Relaxed surfaces of EuPb2Bi (P4/mmm)

Miller indices refer to the conventional cell with roughly a = 4.9 Å, c = 5.2 Å. A slab's termination, or an adsorbate's site, needn't be the most stable one. Unless it was free, the lattice is the bulk crystal's, which may come from another functional.

A (111) slab (6 Bi, 6 Eu and 12 Pb atoms), relaxed in RPBE:
24
Lattice="7.0197 0 0 0 12.6827 0 0 0 21.3064" pbc="T T F"
Pb 1.769 1.284 7.668
Pb 5.251 1.284 7.668
Pb 1.741 7.625 7.668
Pb 5.279 7.625 7.668
Bi 3.51 4.248 7.756
Bi 0 10.589 7.756
Eu 0 4.447 7.899
Eu 3.51 10.788 7.899
Bi 0 2.456 10.653
Eu 3.51 2.456 10.653
Pb 1.755 5.627 10.653
Pb 5.265 5.627 10.653
Eu 0 8.797 10.653
Bi 3.51 8.797 10.653
Pb 1.755 11.968 10.653
Pb 5.265 11.968 10.653
Eu 0 0.465 13.407
Eu 3.51 6.806 13.407
Bi 3.51 0.664 13.55
Pb 1.769 3.629 13.638
Pb 5.251 3.629 13.638
Bi 0 7.006 13.55
Pb 1.741 9.97 13.638
Pb 5.279 9.97 13.638

A (111) slab with N added as an adsorbate (6 Bi, 6 Eu, 1 N and 12 Pb atoms, net moment 0.4 μB), relaxed in RPBE with the first 16 atoms held:
25
Lattice="7.0197 0 0 0 12.6827 0 0 0 21.3064" pbc="T T F"
Pb 1.769 1.284 6.418
Pb 5.251 1.284 6.418
Pb 1.741 7.625 6.418
Pb 5.279 7.625 6.418
Bi 3.51 4.248 6.506
Bi 0 10.589 6.506
Eu 0 4.447 6.649
Eu 3.51 10.788 6.649
Bi 0 2.456 9.403
Eu 3.51 2.456 9.403
Pb 1.755 5.627 9.403
Pb 5.265 5.627 9.403
Eu 0 8.797 9.403
Bi 3.51 8.797 9.403
Pb 1.755 11.968 9.403
Pb 5.265 11.968 9.403
Eu 3.51 6.864 12.145
Bi 3.51 0.437 12.152
Bi 0 6.717 12.223
Eu 0 0.469 12.265
Pb 1.701 3.722 12.335
Pb 5.319 3.722 12.335
Pb 1.764 10.035 12.655
Pb 5.256 10.035 12.655
N 0 11.168 13.346

A (111) slab with N added as an adsorbate (6 Bi, 6 Eu, 1 N and 12 Pb atoms, net moment 0.3 μB), relaxed in RPBE with the first 16 atoms held:
25
Lattice="7.0197 0 0 0 12.6827 0 0 0 21.3064" pbc="T T F"
Pb 1.769 1.284 6.418
Pb 5.251 1.284 6.418
Pb 1.741 7.625 6.418
Pb 5.279 7.625 6.418
Bi 3.51 4.248 6.506
Bi 0 10.589 6.506
Eu 0 4.447 6.649
Eu 3.51 10.788 6.649
Bi 0 2.456 9.403
Eu 3.51 2.456 9.403
Pb 1.755 5.627 9.403
Pb 5.265 5.627 9.403
Eu 0 8.797 9.403
Bi 3.51 8.797 9.403
Pb 1.755 11.968 9.403
Pb 5.265 11.968 9.403
Eu 3.51 6.854 12.148
Bi 3.51 0.354 12.158
Bi 0 6.837 12.228
Eu 0 0.605 12.271
Pb 1.822 10.065 12.367
Pb 5.198 10.065 12.367
Pb 1.731 3.805 12.681
Pb 5.289 3.805 12.681
N 0 2.608 13.322

A (111) slab (6 Bi, 6 Eu and 12 Pb atoms), relaxed in RPBE with the first 16 atoms held:
24
Lattice="7.0197 0 0 0 12.6827 0 0 0 21.3064" pbc="T T F"
Pb 1.769 1.284 6.418
Pb 5.251 1.284 6.418
Pb 1.741 7.625 6.418
Pb 5.279 7.625 6.418
Bi 3.51 4.248 6.506
Bi 0 10.589 6.506
Eu 0 4.447 6.649
Eu 3.51 10.788 6.649
Bi 0 2.456 9.403
Eu 3.51 2.456 9.403
Pb 1.755 5.627 9.403
Pb 5.265 5.627 9.403
Eu 0 8.797 9.403
Bi 3.51 8.797 9.403
Pb 1.755 11.968 9.403
Pb 5.265 11.968 9.403
Eu 0 0.448 12.14
Eu 3.51 6.788 12.138
Bi 3.51 0.379 12.271
Pb 1.683 3.67 12.318
Pb 5.336 3.67 12.318
Bi 0 6.722 12.273
Pb 1.828 10.014 12.318
Pb 5.191 10.014 12.318

A (111) slab with C added as an adsorbate (6 Bi, 1 C, 6 Eu and 12 Pb atoms, net moment 0.2 μB), relaxed in RPBE with the first 16 atoms held:
25
Lattice="7.0197 0 0 0 12.6827 0 0 0 21.3064" pbc="T T F"
Pb 1.769 1.284 6.418
Pb 5.251 1.284 6.418
Pb 1.741 7.625 6.418
Pb 5.279 7.625 6.418
Bi 3.51 4.248 6.506
Bi 0 10.589 6.506
Eu 0 4.447 6.649
Eu 3.51 10.788 6.649
Bi 0 2.456 9.403
Eu 3.51 2.456 9.403
Pb 1.755 5.627 9.403
Pb 5.265 5.627 9.403
Eu 0 8.797 9.403
Bi 3.51 8.797 9.403
Pb 1.755 11.968 9.403
Pb 5.265 11.968 9.403
C 0 10.957 10.814
Eu 3.51 6.796 12.087
Eu 0 0.482 12.186
Bi 3.51 0.686 12.334
Bi 0 6.934 12.28
Pb 1.797 3.641 12.382
Pb 5.223 3.641 12.382
Pb 1.633 9.952 12.463
Pb 5.386 9.952 12.463

A (111) slab with C added as an adsorbate (6 Bi, 1 C, 6 Eu and 12 Pb atoms, net moment 0.1 μB), relaxed in RPBE with the first 16 atoms held:
25
Lattice="7.0197 0 0 0 12.6827 0 0 0 21.3064" pbc="T T F"
Pb 1.769 1.284 6.418
Pb 5.251 1.284 6.418
Pb 1.741 7.625 6.418
Pb 5.279 7.625 6.418
Bi 3.51 4.248 6.506
Bi 0 10.589 6.506
Eu 0 4.447 6.649
Eu 3.51 10.788 6.649
Bi 0 2.456 9.403
Eu 3.51 2.456 9.403
Pb 1.755 5.627 9.403
Pb 5.265 5.627 9.403
Eu 0 8.797 9.403
Bi 3.51 8.797 9.403
Pb 1.755 11.968 9.403
Pb 5.265 11.968 9.403
Bi 3.51 0.292 12.138
Eu 3.51 6.819 12.148
Eu 0 0.574 12.249
Bi 0 6.97 12.24
Pb 1.816 10.064 12.383
Pb 5.204 10.064 12.383
Pb 1.683 3.994 12.862
Pb 5.338 3.994 12.861
C 0 2.674 13.383

A (111) slab with H added as an adsorbate (6 Bi, 6 Eu, 1 H and 12 Pb atoms), relaxed in RPBE with the first 16 atoms held:
25
Lattice="7.0197 0 0 0 12.6827 0 0 0 21.3064" pbc="T T F"
Pb 1.769 1.284 6.418
Pb 5.251 1.284 6.418
Pb 1.741 7.625 6.418
Pb 5.279 7.625 6.418
Bi 3.51 4.248 6.506
Bi 0 10.589 6.506
Eu 0 4.447 6.649
Eu 3.51 10.788 6.649
Bi 0 2.456 9.403
Eu 3.51 2.456 9.403
Pb 1.755 5.627 9.403
Pb 5.265 5.627 9.403
Eu 0 8.797 9.403
Bi 3.51 8.797 9.403
Pb 1.755 11.968 9.403
Pb 5.265 11.968 9.403
Eu 0 0.426 12.199
Bi 3.51 0.417 12.233
Eu 3.51 6.745 12.176
Pb 1.693 3.656 12.318
Pb 5.328 3.656 12.318
Bi 0.001 6.723 12.286
Pb 1.775 9.981 12.292
Pb 5.248 9.98 12.293
H 7.017 11 13.316

A (111) slab with OH added as an adsorbate (6 Bi, 6 Eu, 1 H, 1 O and 12 Pb atoms, net moment 0.3 μB), relaxed in RPBE with the first 16 atoms held:
26
Lattice="7.0197 0 0 0 12.6827 0 0 0 21.3064" pbc="T T F"
Pb 1.769 1.284 6.418
Pb 5.251 1.284 6.418
Pb 1.741 7.625 6.418
Pb 5.279 7.625 6.418
Bi 3.51 4.248 6.506
Bi 0 10.589 6.506
Eu 0 4.447 6.649
Eu 3.51 10.788 6.649
Bi 0 2.456 9.403
Eu 3.51 2.456 9.403
Pb 1.755 5.627 9.403
Pb 5.265 5.627 9.403
Eu 0 8.797 9.403
Bi 3.51 8.797 9.403
Pb 1.755 11.968 9.403
Pb 5.265 11.968 9.403
Bi 3.51 0.265 12.154
Eu 3.511 6.747 12.161
Pb 1.652 3.686 12.28
Pb 5.369 3.687 12.279
Bi 0 6.654 12.276
Pb 1.871 9.949 12.253
Pb 5.149 9.95 12.253
Eu 0.001 0.407 12.47
O 0.002 0.03 14.539
H 7.018 12.541 15.488

A (001) slab (4 Bi, 4 Eu and 8 Pb atoms, net moment 0.1 μB), relaxed in r2SCAN+rVV10 with the first 8 atoms held:
16
Lattice="4.8353 0 0 0 4.8353 0 0 0 33.336" pbc="T T F"
Pb 2.418 0 12.837
Pb 0 2.418 12.837
Eu 0 0 15.391
Bi 2.418 2.418 15.391
Pb 2.418 0 17.945
Pb 0 2.418 17.945
Eu 0 0 20.499
Bi 2.418 2.418 20.499
Pb 2.418 0 7.703
Pb 0 2.418 7.703
Bi 2.418 2.418 10.102
Eu 0 0 10.43
Pb 2.418 0 23.009
Pb 0 2.418 23.009
Eu 0 0 25.434
Bi 2.418 2.418 25.577

A (111) slab (8 Bi, 8 Eu and 16 Pb atoms), relaxed in r2SCAN+rVV10:
32
Lattice="6.8382 0 0 0 12.2925 0 0 0 23.9837" pbc="T T F"
Pb 1.686 3.169 7.698
Pb 5.152 3.169 7.698
Pb 1.733 9.315 7.698
Pb 5.105 9.315 7.698
Bi 0 5.993 7.754
Bi 3.419 12.139 7.754
Eu 0 0.086 7.85
Eu 3.419 6.232 7.85
Pb 1.737 1.225 10.512
Pb 5.102 1.225 10.512
Bi 3.419 4.244 10.514
Pb 1.682 7.371 10.512
Pb 5.156 7.371 10.512
Bi 0 10.39 10.514
Eu 0 4.286 10.715
Eu 3.419 10.432 10.715
Eu 3.419 2.3 13.269
Eu 0 8.447 13.269
Bi 0 2.343 13.47
Pb 1.682 5.362 13.471
Pb 5.156 5.362 13.471
Bi 3.419 8.489 13.47
Pb 1.737 11.508 13.471
Pb 5.102 11.508 13.471
Eu 0 0.354 16.133
Eu 3.419 6.5 16.133
Bi 3.419 0.594 16.23
Bi 0 6.74 16.23
Pb 1.733 3.417 16.286
Pb 5.105 3.417 16.286
Pb 1.686 9.563 16.286
Pb 5.152 9.563 16.286

A (312) slab (16 Bi, 16 Eu and 32 Pb atoms, net moment 0.3 μB), relaxed in r2SCAN+rVV10:
64
Lattice="12.2925 0 0 3.804 14.8099 0 0 0 25.955" pbc="T T F"
Pb 3.289 4.644 7.938
Pb 5.014 12.344 8.047
Bi 6.053 6.263 8.478
Bi 14.454 13.731 8.482
Eu 12.464 6.326 8.555
Eu 8.164 13.716 8.657
Pb 1.211 0.616 8.92
Pb 9.305 7.809 8.94
Pb 3.238 7.765 9.003
Pb 7.377 0.568 9.153
Bi 4.335 2.093 9.675
Bi 12.192 9.429 9.734
Eu 6.162 9.467 9.731
Eu 10.489 2.087 9.869
Pb 7.337 3.686 10.145
Pb 2.983 10.966 10.149
Pb 9.276 10.852 10.202
Pb 1.272 3.655 10.348
Bi 10.321 5.318 10.864
Eu 12.32 12.553 11.016
Bi 6.149 12.638 11.054
Eu 4.332 5.142 11.231
Pb 7.342 6.824 11.522
Pb 15.445 14.169 11.514
Pb 13.496 6.823 11.647
Pb 9.291 14.153 11.734
Bi 8.409 0.969 12.242
Bi 4.243 8.362 12.246
Eu 2.413 1.013 12.399
Eu 10.382 8.334 12.455
Pb 7.378 9.982 12.891
Pb 5.48 2.562 12.968
Pb 13.399 9.955 12.987
Pb 11.501 2.534 13.064
Eu 8.497 4.183 13.5
Eu 4.173 11.504 13.556
Bi 2.344 4.154 13.709
Bi 10.47 11.548 13.713
Pb 13.392 13.174 14.221
Pb 5.383 5.694 14.308
Pb 11.537 5.693 14.433
Pb 7.238 13.157 14.441
Eu 2.255 7.374 14.724
Bi 4.242 14.688 14.901
Eu 10.363 14.773 14.939
Bi 8.558 7.198 15.091
Pb 5.314 8.862 15.607
Pb 3.604 1.551 15.806
Pb 9.603 1.664 15.753
Pb 11.542 8.831 15.81
Eu 8.39 10.429 16.086
Eu 12.716 3.049 16.224
Bi 6.687 3.088 16.221
Bi 14.544 10.424 16.28
Pb 11.502 11.948 16.802
Pb 9.574 4.708 17.015
Pb 3.349 4.751 16.952
Pb 5.375 11.9 17.035
Eu 14.519 13.61 17.298
Eu 6.415 6.19 17.4
Bi 12.826 6.253 17.477
Bi 8.229 13.596 17.473
Pb 1.573 0.173 17.908
Pb 3.298 7.872 18.017

A (311) slab (16 Bi, 16 Eu and 32 Pb atoms), relaxed in r2SCAN+rVV10:
64
Lattice="12.2925 0 0 4.6844 13.2635 0 0 0 25.7138" pbc="T T F"
Pb 2.793 0.873 7.674
Pb 5.135 7.505 7.674
Bi 4.307 4.317 7.803
Bi 6.649 10.948 7.803
Pb 9.26 0.828 7.884
Pb 11.602 7.459 7.884
Eu 10.274 4.188 7.983
Eu 12.617 10.82 7.983
Pb 7.098 5.206 8.921
Pb 9.44 11.838 8.921
Pb 13.524 5.094 9.045
Pb 15.866 11.726 9.045
Bi 12.228 1.663 9.106
Bi 14.571 8.295 9.106
Eu 6.072 1.788 9.227
Eu 8.414 8.42 9.227
Pb 3.062 2.649 10.571
Pb 5.404 9.281 10.571
Pb 9.13 2.674 10.706
Bi 10.495 6.064 10.68
Pb 11.472 9.306 10.706
Bi 12.837 12.696 10.68
Eu 4.177 5.954 10.786
Eu 6.519 12.586 10.786
Pb 4.953 0.12 12.014
Pb 7.295 6.752 12.014
Pb 11.146 0.213 12.071
Bi 6.072 3.477 12.134
Eu 12.31 3.518 12.095
Pb 13.488 6.845 12.071
Bi 8.414 10.109 12.134
Eu 14.652 10.15 12.095
Bi 1.977 1.14 13.58
Eu 8.031 1.098 13.619
Pb 9.195 4.404 13.643
Eu 10.373 7.73 13.619
Bi 4.319 7.772 13.58
Pb 11.537 11.035 13.643
Pb 3.096 4.496 13.7
Pb 5.438 11.128 13.7
Eu 6.214 5.294 14.927
Eu 8.556 11.926 14.927
Pb 11.211 1.942 15.007
Bi 12.188 5.184 15.034
Pb 13.553 8.574 15.007
Bi 14.53 11.816 15.034
Pb 4.987 1.967 15.143
Pb 7.329 8.599 15.143
Eu 1.976 2.829 16.487
Eu 4.319 9.461 16.487
Bi 8.112 2.954 16.608
Bi 10.455 9.586 16.608
Pb 9.159 6.154 16.668
Pb 11.501 12.786 16.668
Pb 3.293 6.042 16.792
Pb 5.635 12.674 16.792
Eu 10.066 0.428 17.731
Eu 12.409 7.06 17.731
Pb 11.081 3.789 17.83
Pb 13.423 10.421 17.83
Bi 3.741 0.3 17.911
Bi 6.083 6.932 17.911
Pb 5.255 3.744 18.04
Pb 7.597 10.375 18.04

A (212) slab (14 Bi, 14 Eu and 28 Pb atoms), relaxed in r2SCAN+rVV10 with the first 24 atoms held:
56
Lattice="10.8121 0 0 4.3249 13.3851 0 0 0 26.1867" pbc="T T F"
Bi 9.731 2.096 11.031
Pb 10.812 5.442 11.031
Bi 11.893 8.789 11.031
Pb 12.975 12.135 11.031
Eu 2.162 2.795 11.856
Pb 3.244 6.141 11.856
Eu 4.325 9.487 11.856
Pb 5.406 12.834 11.856
Pb 4.325 0.147 12.681
Bi 5.406 3.493 12.681
Pb 6.487 6.84 12.681
Bi 7.568 10.186 12.681
Pb 7.568 0.846 13.506
Eu 8.65 4.192 13.506
Pb 9.731 7.538 13.506
Eu 10.812 10.885 13.506
Pb 10.812 1.545 14.331
Bi 11.893 4.891 14.331
Pb 12.975 8.237 14.331
Bi 14.056 11.583 14.331
Pb 3.244 2.243 15.156
Eu 4.325 5.59 15.156
Pb 5.406 8.936 15.156
Eu 6.487 12.282 15.156
Pb 8.817 2.765 7.894
Bi 9.794 5.77 7.893
Pb 10.98 9.458 7.894
Bi 11.956 12.463 7.893
Pb 1.098 3.373 8.458
Pb 3.26 10.065 8.458
Eu 2.233 6.675 8.706
Eu 4.395 13.368 8.706
Bi 3.288 0.727 9.379
Pb 4.355 4.045 9.411
Bi 5.451 7.419 9.379
Pb 6.518 10.737 9.411
Pb 7.504 4.765 10.096
Pb 9.667 11.457 10.096
Eu 6.474 1.379 10.258
Eu 8.636 8.072 10.258
Bi 7.586 6.212 16.088
Bi 9.749 12.905 16.088
Pb 6.616 3.017 16.211
Pb 8.779 9.71 16.211
Eu 8.708 0.299 16.696
Eu 10.87 6.991 16.696
Pb 9.823 3.635 16.846
Pb 11.985 10.328 16.846
Bi 1.079 0.899 17.655
Bi 3.241 7.592 17.655
Pb 2.27 4.497 17.78
Pb 4.432 11.19 17.78
Eu 4.23 1.779 18.249
Eu 6.392 8.471 18.249
Pb 5.425 5.083 18.471
Pb 7.587 11.776 18.471

A (211) slab (12 Bi, 12 Eu and 24 Pb atoms), relaxed in r2SCAN+rVV10 with the first 16 atoms held:
48
Lattice="11.3015 0 0 -2.0688 10.6124 0 0 0 26.4122" pbc="T T F"
Pb 5.89 2.25 11.713
Bi 8.198 4.903 11.713
Pb -0.795 7.556 11.713
Bi 1.513 10.209 11.713
Pb 0.239 0.047 12.708
Eu 2.548 2.7 12.708
Pb 4.856 5.353 12.708
Eu 7.164 8.006 12.708
Bi 8.198 0.497 13.704
Pb 10.507 3.15 13.704
Bi 1.513 5.803 13.704
Pb 3.821 8.456 13.704
Pb 4.856 0.947 14.7
Eu 7.164 3.6 14.7
Pb 9.472 6.253 14.7
Eu 0.479 8.906 14.7
Pb 8.208 0.478 7.724
Pb 1.523 5.784 7.724
Bi 10.205 3.049 7.855
Bi 3.52 8.355 7.855
Pb 7.144 3.459 8.652
Pb 0.459 8.765 8.652
Eu 4.716 0.92 8.842
Eu 9.333 6.227 8.842
Pb 1.231 1.274 9.599
Bi 3.468 4.01 9.575
Pb 5.847 6.58 9.599
Bi 8.084 9.317 9.575
Pb 0.328 4.377 10.573
Pb 4.944 9.684 10.573
Eu 9.301 1.767 10.899
Eu 2.616 7.073 10.899
Bi 1.575 1.441 15.679
Pb 3.789 4.068 15.657
Bi 6.191 6.747 15.679
Pb 8.406 9.375 15.657
Eu 0.437 4.574 16.628
Eu 5.053 9.88 16.628
Pb 9.439 1.945 16.72
Pb 2.754 7.251 16.72
Bi 6.051 2.31 17.732
Pb 8.429 5.019 17.73
Bi -0.635 7.616 17.732
Pb 1.744 10.325 17.73
Eu 0.424 0.093 18.434
Eu 5.04 5.399 18.434
Pb 2.821 2.653 18.522
Pb 7.437 7.959 18.522

A (312) slab (16 Bi, 16 Eu and 32 Pb atoms), relaxed in r2SCAN+rVV10:
64
Lattice="12.2925 0 0 3.804 14.8099 0 0 0 25.955" pbc="T T F"
Bi 6.288 12.765 8.002
Eu 4.391 5.188 8.054
Pb 9.352 14.011 8.366
Pb 13.565 6.754 8.492
Pb 7.331 6.914 8.507
Pb 15.617 14.197 8.511
Bi 4.335 8.329 9.121
Bi 8.512 0.958 9.16
Eu 10.46 8.343 9.152
Eu 2.511 1.064 9.267
Pb 11.566 2.553 9.515
Pb 7.35 10.01 9.533
Pb 5.593 2.294 9.598
Pb 13.51 9.87 9.725
Bi 10.444 11.552 10.237
Bi 2.22 4.195 10.308
Eu 8.502 4.135 10.411
Eu 4.274 11.486 10.434
Pb 13.396 13.063 10.753
Pb 11.598 5.675 10.877
Pb 7.447 13.104 10.952
Pb 5.473 5.659 11.061
Bi 4.187 14.791 11.548
Bi 8.443 7.299 11.585
Eu 2.44 7.192 11.808
Eu 10.464 14.633 11.841
Pb 9.675 1.472 12.212
Pb 5.421 8.901 12.238
Pb 3.644 1.488 12.334
Pb 11.588 8.871 12.299
Bi 14.55 10.427 12.911
Bi 6.672 3.066 13.043
Eu 12.731 3.074 13
Eu 8.49 10.419 12.954
Pb 5.285 12.006 13.619
Pb 3.508 4.592 13.716
Pb 9.633 4.623 13.657
Pb 11.546 12.021 13.743
Eu 6.49 6.301 14.146
Eu 14.561 13.67 14.114
Bi 12.778 6.194 14.368
Bi 8.546 13.512 14.405
Pb 3.456 7.834 14.893
Pb 1.482 0.389 15.002
Pb 9.624 7.819 15.082
Pb 7.825 0.43 15.202
Eu 4.655 2.007 15.519
Eu 12.721 9.359 15.544
Bi 6.709 9.298 15.646
Bi 10.778 1.941 15.717
Pb 7.711 3.622 16.23
Pb 1.579 3.483 16.422
Pb 9.656 10.94 16.441
Pb 3.336 11.199 16.356
Eu 6.418 12.429 16.687
Eu 10.762 5.15 16.803
Bi 4.595 5.165 16.833
Bi 12.71 12.535 16.795
Pb 13.89 6.579 17.448
Pb 9.408 14.106 17.443
Pb 7.656 6.738 17.462
Pb 15.673 14.292 17.588
Eu 4.537 8.306 17.899
Bi 2.641 0.729 17.952

A (221) slab (16 Bi, 16 Eu and 32 Pb atoms), relaxed in r2SCAN+rVV10:
64
Lattice="6.8382 0 0 0 21.5438 0 0 0 28.4292" pbc="T T F"
Pb 1.557 1.798 7.863
Pb 5.281 1.798 7.863
Bi 0 20.498 8.487
Bi 3.419 9.527 8.692
Eu 3.419 20.44 8.744
Eu 0 9.561 8.776
Pb 1.786 6.699 9.286
Pb 5.052 6.699 9.286
Pb 1.72 17.492 9.367
Pb 5.118 17.492 9.367
Bi 0 3.73 9.996
Bi 3.419 14.622 10.101
Eu 3.419 3.769 10.185
Eu 0 14.594 10.273
Pb 1.795 11.624 10.84
Pb 5.044 11.624 10.84
Pb 1.718 0.797 11.022
Pb 5.12 0.797 11.022
Bi 3.419 19.325 11.823
Bi 0 8.564 11.863
Eu 3.419 8.647 11.948
Eu 0 19.453 11.871
Pb 1.709 5.677 12.542
Pb 5.129 5.677 12.542
Pb 1.734 16.429 12.553
Pb 5.104 16.429 12.553
Bi 3.419 2.707 13.342
Eu 0 2.69 13.373
Bi 0 13.408 13.388
Eu 3.419 13.475 13.393
Pb 1.677 10.524 14.128
Pb 5.161 10.524 14.128
Pb 1.677 21.209 14.3
Pb 5.161 21.209 14.3
Bi 0 18.324 15.037
Eu 3.419 18.259 15.033
Eu 0 7.499 15.055
Bi 3.419 7.481 15.088
Pb 1.709 4.51 15.889
Pb 5.129 4.51 15.889
Pb 1.735 15.304 15.875
Pb 5.103 15.304 15.875
Eu 3.419 1.54 16.481
Bi 0 1.623 16.566
Eu 0 12.282 16.555
Bi 3.419 12.407 16.604
Pb 1.717 9.394 17.406
Pb 5.121 9.394 17.406
Pb 1.795 20.109 17.588
Pb 5.044 20.109 17.588
Eu 3.419 6.42 18.244
Eu 0 17.139 18.153
Bi 3.419 17.112 18.324
Bi 0 6.46 18.436
Pb 1.786 3.489 19.144
Pb 5.052 3.489 19.144
Pb 1.718 14.241 19.061
Pb 5.121 14.241 19.061
Eu 0 0.625 19.655
Bi 3.419 0.662 19.737
Eu 3.419 11.293 19.685
Bi 0 11.239 19.939
Pb 1.557 8.394 20.566
Pb 5.281 8.394 20.566

A (101) slab (6 Bi, 6 Eu and 12 Pb atoms), relaxed in r2SCAN+rVV10 with the first 8 atoms held:
24
Lattice="4.8353 0 0 0 14.0665 0 0 0 24.2384" pbc="T T F"
Pb 0 0.192 11.241
Eu 0 3.709 11.241
Pb 0 7.226 11.241
Eu 0 10.742 11.241
Bi 2.418 2.047 12.997
Pb 2.418 5.563 12.997
Bi 2.418 9.08 12.997
Pb 2.418 12.597 12.997
Pb 0 3.657 7.606
Pb 0 10.69 7.606
Eu 0 0.161 7.946
Eu 0 7.194 7.946
Pb 2.418 2.124 9.172
Pb 2.418 9.158 9.172
Bi 2.418 5.385 9.407
Bi 2.418 12.418 9.407
Eu 0 0.328 14.632
Eu 0 7.361 14.632
Pb 0 3.887 14.807
Pb 0 10.92 14.807
Pb 2.418 2.343 16.311
Bi 2.418 5.523 16.336
Pb 2.418 9.376 16.311
Bi 2.418 12.556 16.336

A (100) slab (6 Bi, 6 Eu and 12 Pb atoms), relaxed in r2SCAN+rVV10 with the first 8 atoms held:
24
Lattice="4.8353 0 0 0 10.2149 0 0 0 27.5483" pbc="T T F"
Eu 0 0 12.565
Pb 2.418 2.554 12.565
Eu 0 5.107 12.565
Pb 2.418 7.661 12.565
Bi 2.418 0 14.983
Pb 0 2.554 14.983
Bi 2.418 5.107 14.983
Pb 0 7.661 14.983
Pb 2.418 2.554 7.743
Pb 2.418 7.661 7.743
Eu 0 0 7.811
Eu 0 5.107 7.811
Bi 2.418 0 10.144
Pb 0 2.554 10.096
Bi 2.418 5.107 10.144
Pb 0 7.661 10.096
Eu 0 0 17.335
Eu 0 5.107 17.335
Pb 2.418 2.554 17.703
Pb 2.418 7.661 17.703
Bi 2.418 0 19.835
Bi 2.418 5.107 19.835
Pb 0 2.554 20.016
Pb 0 7.661 20.016

A (212) slab (14 Bi, 14 Eu and 28 Pb atoms, net moment 0.2 μB), relaxed in r2SCAN+rVV10 with the first 20 atoms held:
56
Lattice="10.8121 0 0 4.3249 13.3851 0 0 0 27.0118" pbc="T T F"
Pb 3.244 2.243 11.856
Eu 4.325 5.59 11.856
Pb 5.406 8.936 11.856
Eu 6.487 12.282 11.856
Pb 6.487 2.942 12.681
Bi 7.568 6.288 12.681
Pb 8.65 9.635 12.681
Bi 9.731 12.981 12.681
Eu 8.65 0.294 13.506
Pb 9.731 3.641 13.506
Eu 10.812 6.987 13.506
Pb 11.893 10.333 13.506
Bi 1.081 0.993 14.331
Pb 2.162 4.339 14.331
Bi 3.244 7.686 14.331
Pb 4.325 11.032 14.331
Eu 4.325 1.692 15.156
Pb 5.406 5.038 15.156
Eu 6.487 8.384 15.156
Pb 7.568 11.731 15.156
Bi 9.751 1.799 7.892
Pb 13.138 12.241 7.943
Pb 5.433 12.827 8.429
Pb 3.245 6.086 8.488
Eu 2.169 2.738 8.732
Eu 4.416 9.462 8.738
Pb 6.4 6.737 9.228
Bi 5.35 3.698 9.255
Pb 4.314 0.074 9.39
Bi 7.644 10.219 9.437
Pb 7.435 0.862 10.092
Eu 8.588 4.14 10.237
Pb 9.648 7.498 10.156
Eu 10.818 10.86 10.302
Pb 12.882 8.133 10.829
Bi 11.86 4.979 10.931
Pb 10.78 1.495 11.015
Bi 14.065 11.578 11.043
Bi 7.56 2.32 16.04
Pb 8.725 5.827 16.096
Bi 9.765 9.038 16.129
Pb 10.858 12.478 16.129
Eu 10.873 3.134 16.687
Eu 13.028 9.843 16.698
Pb 11.928 6.446 16.998
Pb 14.083 13.229 17.004
Bi 5.363 10.434 17.642
Pb 2.162 0.539 17.703
Bi 3.239 3.626 17.665
Pb 4.376 7.301 17.675
Eu 6.347 4.62 18.27
Eu 8.52 11.277 18.285
Pb 5.412 1.204 18.522
Pb 7.647 7.863 18.489
Bi 9.579 5.092 19.13
Pb 8.571 2.076 19.152

A (310) slab (14 Bi, 14 Eu and 28 Pb atoms), relaxed in r2SCAN+rVV10:
56
Lattice="10.2149 0 0 0 15.2907 0 0 0 26.1635" pbc="T T F"
Bi 5.107 7.517 7.943
Eu 5.107 0.053 8.037
Pb 2.742 5.232 8.402
Pb 7.473 5.232 8.402
Pb 2.573 13.004 8.663
Pb 7.642 13.004 8.663
Bi 0 3.04 9.247
Bi 5.107 3.164 9.268
Eu 0 10.648 9.291
Eu 5.107 10.567 9.383
Pb 2.596 8.189 9.808
Pb 7.619 8.189 9.808
Pb 2.364 0.725 9.934
Pb 7.85 0.725 9.934
Bi 0 13.767 10.635
Eu 0 6.156 10.776
Bi 5.107 13.702 10.782
Eu 5.107 6.047 11.04
Pb 2.468 3.798 11.427
Pb 7.747 3.798 11.427
Pb 2.547 11.427 11.562
Pb 7.668 11.427 11.562
Bi 0 9.263 12.24
Eu 5.107 1.483 12.327
Eu 0 1.476 12.358
Bi 5.107 9.154 12.385
Pb 2.554 6.881 13.081
Pb 7.661 6.881 13.081
Pb 2.554 14.526 13.083
Pb 7.661 14.526 13.083
Bi 0 4.608 13.777
Eu 0 12.279 13.836
Eu 5.107 12.284 13.805
Bi 5.107 4.499 13.923
Pb 2.561 2.335 14.6
Pb 7.654 2.335 14.6
Pb 2.639 9.964 14.737
Pb 7.576 9.964 14.737
Eu 0 7.715 15.123
Bi 0 0.06 15.381
Eu 5.107 7.607 15.385
Bi 5.107 15.285 15.526
Pb 2.743 13.035 16.231
Pb 7.472 13.035 16.231
Pb 2.512 5.572 16.355
Pb 7.703 5.572 16.355
Eu 0 3.195 16.779
Eu 5.107 3.112 16.87
Bi 0 10.598 16.895
Bi 5.107 10.721 16.917
Pb 2.534 0.758 17.5
Pb 7.681 0.758 17.5
Pb 2.366 8.529 17.761
Pb 7.849 8.529 17.761
Eu 0 13.709 18.128
Bi 0 6.244 18.22
